Relaxed structures: Pnma NaMgF3(010) on I4/mmm BaO2(001)

1 cell of NaMgF3(010) on 2 of BaO2(001), with [100] along [110]; the film is strained by +1.7% and −1.5% in the plane and +0.1% along its normal. The learned potential PET-MAD placed the film on the substrate, for up to three pairs of terminations. DFT then relaxed up to 6 Å on each side of the interface, with the rest of the substrate held and the rest of the film rigid, and the same atoms of each slab alone.

The interface (12 Ba, 30 F, 10 Mg, 10 Na and 24 O atoms), relaxed in r2SCAN+rVV10:
86
Lattice="3.7904 3.7904 0 -3.7904 3.7904 0 0 0 51.2" pbc="T T F"
O -0.004 3.781 6.822
O -0.004 7.572 6.822
Ba -1.901 5.672 7.58
Ba 1.89 5.672 7.58
O -0.006 3.783 8.316
O -0.006 7.573 8.316
O 1.892 1.897 10.219
O 1.892 5.687 10.219
Ba -0.003 3.784 10.96
Ba -0.003 7.574 10.96
O -1.895 1.895 11.698
O 1.895 1.895 11.698
O 0 0 13.614
O 0 3.79 13.614
Ba -1.895 1.895 14.359
Ba 1.895 1.895 14.359
O 0 0 15.104
O 0 3.79 15.104
O -1.895 1.895 17.021
O 1.895 1.895 17.021
Ba 0 0 17.765
Ba 0 3.79 17.765
O -1.895 1.895 18.511
O 1.895 1.895 18.511
O 0 0 20.427
O 0 3.79 20.427
Ba -1.888 1.888 21.162
Ba 1.889 1.901 21.162
O -0.01 3.8 21.909
O 0.009 7.571 21.909
O 1.855 1.895 23.809
O 1.894 5.648 23.808
Ba -0.044 3.825 24.597
Ba 0.035 7.538 24.597
O -1.718 1.786 25.263
O 1.787 2.076 25.263
F -2.448 3.749 27.04
F -0.043 5.134 27.041
Mg -1.92 5.62 27.298
Mg 1.828 5.662 27.298
F -0.054 2.237 27.552
F 2.235 3.738 27.553
Na 0.09 0.149 29.16
Na 0.149 3.881 29.159
F -1.721 5.211 29.205
F 1.419 5.863 29.205
F -0.049 2.244 30.728
F 2.241 3.743 30.725
Mg 1.844 1.857 31.108
Mg 1.855 5.636 31.107
F -2.312 3.752 31.474
F -0.041 5.271 31.474
F -1.462 1.602 33.005
F 1.607 2.337 33.006
Na -0.272 3.603 33.005
Na -0.189 7.306 33.005
F -2.302 3.753 34.515
F -0.036 5.275 34.522
Mg -1.935 5.644 34.896
Mg 1.855 5.644 34.895
F -0.044 2.218 35.271
F 2.219 3.745 35.274
Na 0.108 0.189 36.785
Na 0.19 3.892 36.783
F -1.687 5.162 36.786
F 1.38 5.896 36.785
F -0.045 2.219 38.3
F 2.218 3.745 38.295
Mg 1.854 1.854 38.675
Mg 1.854 5.645 38.674
F -0.037 5.278 39.05
F -2.301 3.754 39.055
F -1.474 1.61 40.576
F 1.611 2.321 40.576
Na -0.271 3.602 40.56
Na -0.188 7.31 40.562
F -2.33 3.753 42.117
F -0.038 5.252 42.117
Mg 1.848 1.869 42.487
Mg 1.867 5.639 42.488
F -0.047 2.259 42.836
F 2.257 3.745 42.836
Na -3.556 3.876 44.211
Na 0.084 4.024 44.215
F -1.766 5.238 44.387
F 1.444 5.817 44.387

The strained slab of Pnma NaMgF3(010) alone (30 F, 10 Mg and 10 Na atoms), relaxed in r2SCAN+rVV10:
50
Lattice="3.7904 3.7904 0 -3.7904 3.7904 0 0 0 30.72" pbc="T T F"
F -2.221 3.765 6.624
F -0.033 5.366 6.623
Mg -1.88 5.604 7.053
Mg 1.806 5.708 7.053
F -0.045 2.08 7.283
F 2.072 3.753 7.281
Na 0.049 0.18 8.823
Na 0.173 3.844 8.828
F -1.682 5.174 8.931
F 1.379 5.905 8.932
F -0.051 2.216 10.417
F 2.213 3.742 10.412
Mg 1.846 1.849 10.827
Mg 1.846 5.639 10.826
F -2.298 3.75 11.215
F -0.043 5.284 11.214
F -1.464 1.599 12.723
F 1.605 2.334 12.723
Na -0.274 3.6 12.722
Na -0.191 7.303 12.722
F -2.304 3.751 14.232
F -0.038 5.272 14.24
Mg -1.937 5.641 14.613
Mg 1.854 5.641 14.613
F -0.046 2.215 14.988
F 2.218 3.742 14.992
Na 0.106 0.187 16.502
Na 0.188 3.889 16.5
F -1.689 5.159 16.503
F 1.379 5.893 16.502
F -0.047 2.216 18.018
F 2.216 3.742 18.013
Mg 1.852 1.852 18.392
Mg 1.852 5.642 18.392
F -2.303 3.751 18.772
F -0.039 5.276 18.767
F -1.476 1.608 20.293
F 1.609 2.318 20.293
Na -0.273 3.599 20.277
Na -0.189 7.308 20.28
F -2.332 3.751 21.835
F -0.04 5.25 21.834
Mg 1.846 1.866 22.205
Mg 1.865 5.636 22.205
F -0.049 2.256 22.553
F 2.256 3.743 22.553
Na -3.558 3.873 23.928
Na 0.082 4.022 23.932
F -1.768 5.235 24.105
F 1.442 5.815 24.104

The interface (12 Ba, 30 F, 10 Mg, 10 Na and 24 O atoms), relaxed in r2SCAN+rVV10:
86
Lattice="3.7904 3.7904 0 -3.7904 3.7904 0 0 0 51.2" pbc="T T F"
O -0.004 3.781 6.613
O -0.004 7.572 6.613
Ba -1.901 5.672 7.371
Ba 1.89 5.672 7.371
O -0.006 3.783 8.106
O -0.006 7.573 8.106
O 1.892 1.897 10.009
O 1.892 5.687 10.009
Ba -0.003 3.784 10.751
Ba -0.003 7.574 10.751
O -1.895 1.895 11.488
O 1.895 1.895 11.488
O 0 0 13.405
O 0 3.79 13.405
Ba -1.895 1.895 14.15
Ba 1.895 1.895 14.15
O 0 0 14.895
O 0 3.79 14.895
O -1.895 1.895 16.811
O 1.895 1.895 16.811
Ba 0 0 17.556
Ba 0 3.79 17.556
O -1.895 1.895 18.301
O 1.895 1.895 18.301
O 0 0 20.218
O 0 3.79 20.218
Ba 1.891 1.896 20.958
Ba 1.898 5.679 20.958
O -3.783 3.783 21.695
O -0.008 3.798 21.695
O -1.868 1.872 23.622
O 1.87 1.926 23.622
Ba -3.771 3.774 24.36
Ba -0.017 3.809 24.36
O 1.851 1.922 25.095
O 1.921 5.642 25.095
F -0.346 3.943 27.091
F 0.149 7.238 27.09
Na -1.792 2.137 27.27
Na -1.655 5.795 27.27
F 0.43 1.897 28.715
F 1.894 4.223 28.716
Mg -0.008 0.023 29.008
Mg 0.019 3.785 29.008
F -1.889 3.403 29.344
F -0.389 5.695 29.344
F -0.231 0.454 30.926
F 0.449 3.56 30.926
Na -2.038 5.478 30.918
Na 1.683 5.544 30.918
F -0.367 5.691 32.447
F -1.892 3.423 32.455
Mg 0 0.001 32.828
Mg -0.001 3.792 32.828
F 0.363 1.892 33.206
F 1.891 4.156 33.203
Na -1.666 2.04 34.715
Na 2.043 2.127 34.717
F -0.475 4.044 34.717
F 0.247 7.1 34.718
F 0.362 1.893 36.227
F 1.889 4.157 36.232
Mg -0.002 0.002 36.607
Mg -0.002 3.793 36.606
F -1.893 3.426 36.982
F -0.367 5.692 36.987
F -0.249 0.484 38.497
F 0.472 3.54 38.496
Na -2.045 5.454 38.496
Na 1.662 5.541 38.496
F -1.894 3.433 40.01
F -0.363 5.692 40.008
Mg -0.006 3.79 40.391
Mg 3.785 3.791 40.391
F 0.354 1.893 40.802
F 1.887 4.151 40.798
F -0.469 4.055 42.285
F 0.257 7.121 42.286
Na -1.669 2.002 42.372
Na 1.996 2.128 42.376
F 0.229 1.911 43.947
F 1.901 4.03 43.943
Mg -3.726 3.762 44.161
Mg -0.04 3.865 44.162
F -1.878 3.533 44.602
F -0.271 5.714 44.603

The strained slab of Pnma NaMgF3(010) alone (30 F, 10 Mg and 10 Na atoms), relaxed in r2SCAN+rVV10:
50
Lattice="3.7904 3.7904 0 -3.7904 3.7904 0 0 0 30.72" pbc="T T F"
F -0.406 3.96 6.614
F 0.166 7.178 6.615
Na -1.777 2.176 6.779
Na -1.618 5.806 6.777
F 0.434 1.899 8.186
F 1.896 4.228 8.188
Mg -0.001 0.021 8.511
Mg 0.018 3.792 8.511
F -1.886 3.403 8.879
F -0.391 5.698 8.879
F -0.233 0.469 10.427
F 0.465 3.557 10.427
Na -2.036 5.47 10.432
Na 1.679 5.546 10.435
F -1.886 3.427 11.958
F -0.362 5.696 11.951
Mg 0.005 0.006 12.331
Mg 0.005 3.796 12.331
F 0.369 1.897 12.71
F 1.896 4.161 12.706
Na -1.661 2.044 14.218
Na 2.048 2.132 14.22
F -0.47 4.048 14.22
F 0.253 7.104 14.221
F 0.368 1.897 15.731
F 1.895 4.162 15.735
Mg 0.003 0.006 16.11
Mg 0.003 3.797 16.11
F -1.888 3.43 16.485
F -0.362 5.696 16.49
F -0.244 0.489 18
F 0.478 3.544 18
Na -2.039 5.458 17.999
Na 1.668 5.545 17.999
F -1.889 3.437 19.513
F -0.358 5.696 19.511
Mg 0 0.005 19.894
Mg 0 3.794 19.894
F 0.359 1.897 20.305
F 1.892 4.155 20.301
F -0.463 4.06 21.788
F 0.263 7.125 21.79
Na -1.664 2.006 21.875
Na 2.001 2.133 21.879
F 0.235 1.915 23.45
F 1.906 4.035 23.446
Mg -3.721 3.767 23.664
Mg -0.034 3.869 23.665
F -1.873 3.537 24.105
F -0.266 5.718 24.106
